Relaxed surfaces of NbRu2Zn (P4/mmm)

Miller indices refer to the conventional cell with roughly a = 3.2 Å, c = 6.0 Å. A slab's termination, or an adsorbate's site, needn't be the most stable one. Unless it was free, the lattice is the bulk crystal's, which may come from another functional.

A (110) slab (4 Nb, 8 Ru and 4 Zn atoms), relaxed in RPBE:
16
Lattice="4.4856 0 0 0 6.0124 0 0 0 21.5084" pbc="T T F"
Zn 0 3.006 7.215
Nb 0 0 7.429
Ru 2.243 1.553 7.544
Ru 2.243 4.459 7.544
Nb 2.243 0 9.607
Ru 0 1.511 9.604
Ru 0 4.501 9.604
Zn 2.243 3.006 9.706
Zn 0 3.006 11.802
Nb 0 0 11.901
Ru 2.243 1.511 11.905
Ru 2.243 4.501 11.905
Ru 0 1.553 13.964
Ru 0 4.459 13.964
Nb 2.243 0 14.079
Zn 2.243 3.006 14.293

A (110) slab with H added as an adsorbate (1 H, 8 Nb, 16 Ru and 8 Zn atoms), relaxed in RPBE with the first 16 atoms held:
33
Lattice="4.4856 6.0124 0 -4.4856 6.0124 0 0 0 21.5084" pbc="T T F"
Zn 0 3.006 5.965
Zn 0 9.019 5.965
Nb 0 0 6.179
Nb 0 6.012 6.179
Ru -2.243 4.459 6.294
Ru 2.243 4.459 6.294
Ru -2.243 7.566 6.294
Ru 2.243 7.566 6.294
Ru 0 1.511 8.354
Ru 0 4.501 8.354
Nb -2.243 6.012 8.357
Nb 2.243 6.012 8.357
Ru 0 7.523 8.354
Ru 0 10.514 8.354
Zn -2.243 3.006 8.456
Zn 2.243 3.006 8.456
Zn 0 3.001 10.545
Zn 0 9.025 10.545
Nb 0 6.013 10.637
Nb 0 0 10.657
Ru -2.24 4.503 10.664
Ru 2.24 4.503 10.664
Ru -2.241 7.522 10.663
Ru 2.241 7.522 10.663
Ru 0 1.569 12.743
Ru 0 4.442 12.7
Ru 0 7.584 12.699
Ru 0 10.455 12.743
Nb -2.208 6.013 12.838
Nb 2.208 6.013 12.838
Zn -2.243 3.006 13.065
Zn 2.243 3.006 13.065
H 0 0 13.763
